Relaxed structures: amorphous Hf77Al23 oxynitride with 19% N

A learned potential made each cell by melting and quenching, and DFT then relaxed it at 0 K.

A cell of the glass, with its volume free (Al8Hf28N12O50), relaxed in r2SCAN+rVV10:
98
Lattice="10.6089 0 0 0 10.6089 0 0 0 10.6089" pbc="T T T"
O 5.203 2.095 0.072
O 8.334 8.351 0.134
O 4.535 8.934 0.136
O 7.108 4.419 0.224
Hf 8.09 6.342 0.373
Hf 1.786 3.171 0.506
N 8.793 2.525 0.594
O 4.543 5.325 0.56
O 1.998 5.255 0.797
Hf 6.469 9.069 0.839
Al 9.942 1.187 1.169
O 6.358 7.167 1.337
Hf 2.833 9.147 1.552
O 1.026 7.694 1.68
O 6.809 1.484 1.909
O 3.117 2.922 1.943
N 0.657 2.168 2.029
O 3.736 0.281 2.144
Hf 4.828 2.022 2.121
Hf 7.737 3.505 2.098
N 9.262 10.417 2.094
O 8.186 5.477 2.34
Hf 5.201 5.826 2.423
O 5.819 3.879 2.64
O 3.567 7.562 2.563
Hf 1.846 6.128 2.685
O 6.611 9.665 2.704
O 1.528 9.93 2.869
Al 7.884 0.5 3.045
O 0.198 5.051 3.046
Hf 2.155 1.258 3.332
O 8.626 2.331 3.487
Hf 10.205 9.498 3.528
Al 9.342 5.974 3.564
N 3.61 5.342 3.733
O 9.014 7.69 3.739
Hf 10.447 3.121 4.009
O 5.725 7.188 4.025
O 4.121 2.042 4.085
O 0.281 0.822 4.441
O 1.815 3.001 4.536
Hf 7.206 8.602 4.52
N 8.423 10.24 4.616
O 1.735 6.957 4.679
O 9.171 4.77 4.816
Hf 3.81 7.187 4.833
O 2.925 0.091 5.116
Hf 3.51 3.978 5.26
O 5.685 10.045 5.546
O 5.277 3.158 5.818
Hf 4.523 1.119 5.883
O 10.509 9.208 5.875
O 10.09 2.711 5.998
Hf 9.493 0.72 6.073
O 4.586 5.981 6.207
O 7.607 1.437 6.326
Hf 1.72 9.922 6.425
O 2.015 4.71 6.539
Al 9.138 5.183 6.51
O 10.028 6.713 6.531
N 7.524 8.022 6.518
O 2.798 8.05 6.68
O 7.425 5.007 6.895
Hf 1.396 6.535 6.939
O 3.085 2.31 7.018
Hf 6.759 3.043 7.134
Al 9.374 8.339 7.062
Hf 6.673 10.106 7.338
N 0.681 0.816 7.367
Hf 1.003 2.938 7.379
Hf 6.163 6.696 7.418
O 8.688 10.092 7.733
N 5.514 1.189 7.828
O 10.181 4.483 7.756
O 5.413 8.625 8.033
O 2.853 10.132 8.125
O 8.061 2.686 8.683
O 5.533 3.806 8.663
N 10.272 8.394 8.726
Hf 4.096 2.295 8.924
Hf 3.577 8.368 8.923
O 4.559 6.354 8.952
N 2.054 6.738 8.969
O 7.043 6.301 9.215
Hf 1.237 0.384 9.307
N 0.534 2.626 9.427
O 2.931 3.905 9.377
Al 9.023 9.568 9.542
Hf 9.507 3.808 9.617
Al 5.752 5.143 9.834
Al 3.153 5.548 9.935
O 7.26 10.403 9.893
O 2.711 1.425 10.196
Hf 7.132 1.777 10.209
Hf 0.549 7.328 10.207
O 10.105 0.177 10.262
O 1.975 9.155 10.32
N 9.898 5.681 10.438

A cell of the glass, with its volume free (Al8Hf28N12O50), relaxed in r2SCAN+rVV10:
98
Lattice="10.5957 0 0 0 10.5957 0 0 0 10.5957" pbc="T T T"
N 7.277 3.349 0.042
Al 5.022 7.013 0.005
O 10.233 2.978 0.058
O 2.378 9.406 0.177
O 4.933 2.292 0.255
Al 3.203 2.33 0.487
O 8.759 5.829 0.657
O 0.861 6.287 0.672
Hf 6.626 1.402 0.848
O 10.532 10.447 0.806
N 3.484 6.787 1.012
O 5.665 10.245 0.97
Hf 9.716 1.668 1.429
O 5.939 7.446 1.469
O 3.15 0.905 1.582
Hf 2.405 5.056 1.601
Hf 7.259 8.952 1.69
Hf 7.723 4.378 1.761
O 5.69 4.546 1.818
Hf 1.645 10.312 1.955
O 8.056 0.314 2.128
O 3.274 3.308 2.15
Hf 10.097 6.306 2.222
O 9.029 8.207 2.482
O 0.689 1.629 2.661
N 5.909 1.828 2.804
N 8.692 2.836 2.808
Al 4.892 3.341 2.826
N 0.655 4.692 2.827
Hf 4.593 0.11 2.89
Hf 4.336 7.533 2.887
N 3.116 9.206 3.066
O 8.454 5.581 3.26
O 3.136 5.901 3.438
N 5.964 9.257 3.447
O 0.712 9.902 3.766
O 0.433 7.102 3.908
Hf 7.585 1.233 4.072
Hf 10.59 2.966 4.118
Hf 9.798 8.691 4.343
O 5.596 6.766 4.404
O 3.499 0.959 4.527
O 4.682 3.793 4.546
Hf 1.541 5.557 4.615
O 1.887 3.452 4.829
Al 8.54 5.563 5.022
N 8.315 10.009 4.997
Al 3.383 2.631 5.138
Hf 6.763 8.468 5.118
O 9.158 1.913 5.213
O 8.447 7.32 5.246
Hf 2.243 9.977 5.196
Al 5.412 5.261 5.291
N 10.12 4.714 5.461
O 6.255 1.38 5.663
O 3 8.196 5.709
O 7.095 4.958 5.85
O 0.981 1.052 5.9
O 0.237 9.114 6.149
Hf 9.592 0.371 6.5
O 1.987 5.599 6.621
O 5.652 8.56 6.758
O 3.627 2.617 6.893
N 4.78 5.572 6.988
O 2.947 0.044 7.276
Hf 0.138 4.957 7.329
Hf 3.871 7.432 7.329
Hf 5.588 1.875 7.413
Hf 1.498 1.538 7.829
O 7.26 2.949 7.787
O 10.367 6.883 7.771
Al 0.56 8.531 7.821
O 9.973 1.975 7.855
Hf 6.605 5.019 7.944
O 8.313 10.064 7.911
O 1.41 3.563 8.134
Hf 3.283 4.41 8.206
O 7.389 6.984 8.213
O 2.253 8.475 8.323
O 0.335 10.347 8.294
O 5.507 0.264 8.62
O 8.961 4.87 8.567
Hf 6.6 8.967 8.582
O 5.119 3.593 8.685
O 2.981 6.232 8.914
Hf 3.525 10.099 9.145
Hf 8.792 2.905 9.252
N 4.731 8.307 9.275
Hf 8.977 6.838 9.485
O 2.642 1.375 9.586
O 10.558 8.224 9.678
Hf 9.46 9.995 9.737
O 5.798 5.62 9.865
Hf 2.091 7.498 10.231
N 7.933 8.642 10.242
O 8.395 1.055 10.268
O 3.066 4.039 10.374
Al 5.487 3.959 10.492

A cell of the glass, with its volume free (Al9Hf27N11O51), relaxed in r2SCAN+rVV10:
98
Lattice="10.4832 0 0 0 10.4832 0 0 0 10.4832" pbc="T T T"
Hf 7.158 8.763 0.097
N 4.921 2.377 0.159
O 7.432 3.24 0.189
O 8.894 7.577 0.46
Hf 3.821 9.176 0.805
Hf 0.874 0.594 0.92
O 4.105 4.843 1.087
O 6.597 5.589 1.1
O 9.328 4.741 1.216
Al 1.578 6.784 1.156
O 9.713 1.787 1.293
O 1.451 5.046 1.436
N 5.616 8.212 1.442
O 2.317 2.136 1.512
O 3.17 7.341 1.563
O 2.015 9.62 1.744
Al 4.93 1.692 1.929
O 7.832 9.516 1.914
Al 7.764 4.755 2.19
Al 9.212 8.28 2.169
O 4.33 0.037 2.258
Hf 4.991 6.429 2.292
O 6.501 1.08 2.366
Hf 2.823 3.926 2.398
N 0.354 7.269 2.449
O 10.154 9.963 2.44
Al 0.001 5.382 2.496
Hf 8.457 0.941 2.625
O 4.628 3.011 3.093
O 7.776 3.199 3.148
Hf 5.951 9.517 3.11
Hf 1.269 8.881 3.448
O 9.001 5.405 3.506
O 6.486 5.491 3.544
O 8.207 7.817 3.621
O 3.337 5.435 3.659
O 0.816 4.237 3.767
O 5.084 7.724 3.891
O 9.707 1.686 4.099
O 7.591 10.253 4.306
Hf 6.018 3.633 4.643
Hf 9.298 3.623 4.591
Al 7.814 6.332 4.584
O 1.877 0.34 4.653
O 2.18 7.717 4.909
N 10.356 8.999 5.044
N 4.959 10.067 5.049
Al 8.514 8.901 5.119
Hf 2.028 5.365 5.221
Hf 0.025 0.519 5.525
O 7.886 4.845 5.642
Hf 4.144 8.188 5.578
O 7.576 2.542 5.705
N 4.98 2.218 5.828
O 5.039 4.854 5.845
O 0.268 6.063 5.815
Hf 6.562 0.759 5.911
Hf 3.424 0.808 5.961
O 7.877 7.501 6.007
Al 0.675 7.726 6.09
O 2.291 3.676 6.245
O 10.02 3.221 6.417
O 8.66 10.355 6.442
O 2.872 6.342 6.909
O 5.53 7.787 6.903
N 3.267 9.504 7.056
Hf 4.293 3.673 7.244
N 0.64 0.752 7.446
Hf 8.201 3.868 7.506
Al 7.155 7.344 7.663
N 6.286 0.265 7.815
Hf 1.007 2.926 7.789
O 0.613 8.088 7.824
N 3.171 1.841 7.897
O 6.22 3.363 8.296
O 8.007 5.865 8.287
Hf 4.99 9.235 8.31
Hf 9.139 0.098 8.435
O 8.501 8.439 8.513
Hf 1.764 9.76 8.465
N 8.638 2.114 8.623
O 10.014 4.481 8.751
O 4.689 5.324 8.824
Hf 2.906 6.216 8.832
O 2.451 4.16 8.875
Hf 9.683 6.884 9.165
O 6.172 7.755 9.156
O 3.331 8.242 9.398
Hf 6.558 1.485 9.476
O 0.841 2.273 9.822
O 0.127 9.986 9.841
Hf 2.996 2.275 9.877
O 1.13 6.723 9.938
O 7.925 0.121 10.123
O 2.641 0.233 10.095
O 5.375 10.114 10.148
Hf 9.461 3.208 10.328
Hf 5.707 4.339 10.282

A cell of the glass, with its volume free (Al8Hf28N12O50), relaxed in r2SCAN+rVV10:
98
Lattice="10.5699 0 0 0 10.5699 0 0 0 10.5699" pbc="T T T"
O 1.107 3.507 0.005
O 9.342 1.064 0.127
O 9.963 9.117 0.389
N 0.013 6.347 0.515
Hf 7.173 4.911 0.592
O 2.902 5.698 0.664
O 1.952 8.5 0.701
Al 1.21 4.981 0.927
O 4.99 8.618 0.867
O 8.025 3.109 1.18
Al 9.022 10.326 1.33
N 5.405 4.142 1.351
O 7.265 9.899 1.429
O 3.787 0.382 1.544
Al 2.035 0.386 1.578
Hf 3.422 7.52 1.639
Hf 0.285 7.925 1.849
Hf 4.084 2.446 1.999
N 7.278 6.032 2.188
O 1.913 1.999 2.306
Hf 5.361 10.039 2.45
O 9.265 0.927 2.719
O 1.069 4.561 2.651
O 1.16 9.931 2.731
N 5.76 1.469 2.942
O 9.239 8.848 2.877
Hf 7.723 2.326 3.007
O 1.767 7.097 2.965
Hf 5.574 5.01 3.245
O 4.205 6.496 3.245
O 3.751 8.94 3.325
O 3.737 3.956 3.376
Hf 0.503 2.825 3.533
Hf 7.733 7.424 3.531
O 6.231 8.74 3.726
O 9.164 3.563 3.847
Hf 2.391 5.4 4.162
O 6.636 3.551 4.354
O 9.256 6.393 4.461
Hf 2.219 9.802 4.486
Hf 9.366 10.297 4.461
N 3.417 0.948 4.618
O 7.687 1.058 4.727
N 6.511 6.259 4.76
O 0.212 1.182 4.952
Hf 4.887 7.674 4.959
Hf 5.428 1.486 5.093
N 1.475 3.666 5.146
O 0.316 9.063 5.147
Hf 8.037 4.867 5.244
O 8.277 8.719 5.589
O 1.08 6.309 5.733
N 3.746 5.782 5.788
O 5.259 10.01 5.781
O 4.437 3.052 5.89
O 3.076 8.388 5.851
Hf 2.636 2.105 6.096
Hf 9.962 7.521 6.054
Al 8.11 1.76 6.363
O 1.863 0.059 6.459
O 9.069 0.296 6.636
N 8.776 3.405 6.603
Hf 0.254 4.274 6.727
Al 0.241 0.706 6.83
Al 4.71 4.572 6.835
O 5.717 7.889 6.864
O 9.239 5.812 6.967
Hf 6.843 9.737 7.044
N 6.505 1.36 7.084
O 6.538 4.919 7.148
Hf 2.539 6.685 7.286
Hf 3.665 9.831 7.335
O 0.826 2.378 7.475
O 3.544 1.238 7.762
Al 7.906 3.98 8.186
N 1.164 5.339 8.233
O 10.436 7.939 8.152
O 4.352 3.644 8.307
O 4.247 6.106 8.322
Hf 6.302 6.611 8.324
O 2.53 8.527 8.438
O 0.18 0.158 8.49
N 5.252 10.036 8.601
Hf 5.246 1.749 8.813
O 7.383 8.396 8.784
Hf 10.097 6.201 9.112
O 9.188 3.042 9.164
O 8.097 5.541 9.236
O 6.731 3.285 9.385
Hf 0.337 1.981 9.629
Hf 0.912 9.266 9.55
O 6.725 0.899 10.087
Hf 4.253 4.596 10.111
Al 7.995 2.149 10.239
O 5.758 6.074 10.191
Hf 6.365 9.456 10.163
O 1.483 0.464 10.512
O 4.06 2.544 10.517

A cell of the glass, with its volume free (Al8Hf28N12O50), relaxed in r2SCAN+rVV10:
98
Lattice="10.7708 0 0 0 10.7708 0 0 0 10.7708" pbc="T T T"
O 8.742 0.365 0.059
Hf 1.339 9.142 0.088
O 3.157 2.065 0.383
O 4.943 10.561 0.362
O 5.708 6.443 0.726
Al 6.546 8.006 0.67
O 1.138 3.808 0.767
O 8.25 8.37 0.793
O 5.033 3.876 1.08
Hf 10.024 4.555 1.101
Al 3.809 0.676 1.319
N 8.54 2.961 1.328
Hf 3.026 4.124 1.386
O 8.312 5.717 1.446
O 0.358 8.265 1.737
O 2.443 10.417 1.686
N 0.342 1.37 1.787
Hf 6.928 4.272 1.752
Hf 9.129 1.196 2.138
Hf 9.28 7.323 2.202
O 5.896 8.588 2.217
O 3.177 8.211 2.522
O 4.83 1.001 2.732
N 3.053 5.66 2.699
N 10.602 5.753 2.766
Hf 4.739 6.932 2.774
O 7.74 10.764 2.847
Hf 1.522 7.063 3.062
N 2.954 2.962 3.165
O 6.223 5.556 3.192
O 6.582 2.917 3.407
Al 2.582 9.735 3.359
Hf 6.024 10.187 3.412
Hf 1.081 2.056 3.608
Al 4.804 2.558 3.695
O 8.259 7.493 3.851
O 9.613 2.023 4.004
O 2.083 0.509 4.322
O 1.473 8.746 4.337
O 4.131 9.805 4.439
Hf 2.681 4.646 4.608
O 8.436 4.784 4.713
O 4.658 4.172 4.809
O 4.979 7.235 4.78
O 9.627 9.818 4.887
Hf 7.869 2.869 4.98
N 0.896 3.624 5.041
N 1.488 6.274 4.969
Hf 10.374 5.408 5.173
Hf 6.481 5.582 5.207
O 5.041 1.558 5.301
O 6.658 9.731 5.279
Al 3.514 0.55 5.42
Hf 8.468 8.341 5.613
Al 4.454 8.66 5.962
O 8.149 1.32 6.239
Hf 1.271 7.945 6.222
N 6.608 3.837 6.345
N 10.037 7.204 6.311
Hf 9.869 0.14 6.428
O 2.912 1.884 6.547
O 7.038 7.045 6.498
Hf 4.687 3.216 6.683
O 3.317 10.099 6.69
O 2.999 4.489 6.797
O 3.301 7.585 6.821
Hf 6.861 0.046 7.126
O 0.377 1.57 7.073
Hf 1.185 3.442 7.112
O 0.708 9.778 7.112
O 10.444 4.73 7.237
O 5.553 9.065 7.516
N 8.506 9.779 7.561
Hf 1.972 0.423 7.831
O 1.28 6.748 8.063
Al 6.572 7.594 8.168
O 5.273 6.415 8.586
Hf 10.088 6.579 8.555
Hf 3.12 6.738 8.679
O 3.86 0.678 8.796
O 6.834 1.121 8.803
O 4.757 3.358 8.759
O 8.207 7.329 8.846
O 1.971 2.557 8.899
Al 3.62 2.263 9.467
Hf 4.6 9.7 9.454
O 9.98 2.578 9.645
N 10.547 8.451 9.709
Hf 8.753 9.249 9.734
O 1.272 0.132 9.813
N 3.017 8.452 9.811
O 6.365 8.672 9.81
Hf 8.108 2.178 10.038
Hf 5.357 4.963 9.991
O 3.327 5.243 10.187
O 10.174 5.503 10.197
O 7.073 3.968 10.269
Hf 0.819 1.948 10.659

A cell of the glass, with its volume free (Al8Hf28N12O50), relaxed in r2SCAN+rVV10:
98
Lattice="10.6605 0 0 0 10.6605 0 0 0 10.6605" pbc="T T T"
O 0.002 1.951 0.142
O 10.021 10.22 0.372
O 2.33 0.965 0.573
Hf 6.331 6.473 0.787
O 2.533 6.818 0.81
O 7.433 10.585 0.773
Hf 9.204 8.5 1.039
O 8.129 2.766 1.084
O 5.087 4.669 1.244
O 7.86 5.224 1.444
Al 1.807 8.301 1.398
O 5.278 1.729 1.678
Hf 1.122 2.558 1.757
Al 6.4 0.426 2.12
O 3.156 2.941 2.13
O 4.827 6.936 2.131
Hf 3.4 5.473 2.156
O 1.333 4.644 2.345
N 7.495 7.905 2.297
N 0.234 8.122 2.4
Hf 3.579 0.658 2.453
Al 5.051 3.323 2.466
O 2.451 9.544 2.483
N 5.071 9.914 2.51
O 10.031 2.678 2.774
Hf 8.343 3.802 2.849
Hf 0.554 6.269 3.341
N 1.543 1.279 3.404
Hf 5.646 8.239 3.351
O 6.529 3.254 3.525
O 9.345 5.486 3.53
O 7.263 0.654 3.644
O 2.503 6.776 3.64
Al 8.187 6.828 3.619
O 9.838 10.474 3.615
N 4.129 4.498 3.886
Hf 1.027 9.84 3.867
O 4.175 1.618 4.272
O 6.785 6.105 4.318
Hf 2.677 3.073 4.407
Hf 10.277 1.77 4.623
O 9.146 7.908 4.618
Hf 8.318 9.851 4.824
O 8.714 3.352 4.974
O 4.57 7.494 5.146
O 6.533 9.001 5.061
Hf 6.882 1.966 5.206
N 0.796 3.274 5.285
Hf 5.381 5.252 5.379
N 0.626 6.1 5.448
O 1.257 8.612 5.504
O 3.321 10.19 5.609
Hf 2.64 7.014 5.724
N 8.59 1 5.86
O 0.521 0.298 5.987
Al 3.96 1.141 6.112
Hf 10.152 4.521 6.071
O 5.656 0.64 6.325
O 3.2 2.725 6.342
O 6.118 3.526 6.305
Hf 10.155 7.644 6.416
Hf 5.035 9.16 6.44
O 3.469 5.364 6.463
O 8.919 9.188 6.784
Hf 1.922 9.823 7.196
O 6.082 5.875 7.262
Hf 9.534 0.327 7.54
N 9.197 6.197 7.548
N 3.363 8.27 7.505
O 3.269 0.625 7.848
Hf 2.709 4.078 7.887
O 0.508 4.275 7.862
O 6.321 8.705 7.929
O 0.734 7.881 7.995
Hf 6.186 3.963 8.362
Hf 7.381 6.895 8.353
O 9.624 2.033 8.542
O 0.685 10.615 8.634
O 8.005 0.011 8.935
N 4.37 3.37 8.9
O 2.238 5.839 9.001
Hf 0.104 6.124 9.06
O 1.881 2.74 9.262
Al 0.14 3.076 9.276
O 7.437 2.839 9.417
Hf 3.151 7.608 9.509
Hf 3.617 1.588 9.585
N 6.965 5.417 9.674
Hf 6.443 9.616 9.765
O 4.918 0.132 9.943
O 9.88 4.438 10.068
O 5.042 7.693 10.136
O 7.627 7.962 10.261
Hf 8.668 1.316 10.43
O 1.983 9.087 10.435
Al 0.971 10.635 10.384
Al 8.117 4.218 10.56
O 10.134 7.19 10.562
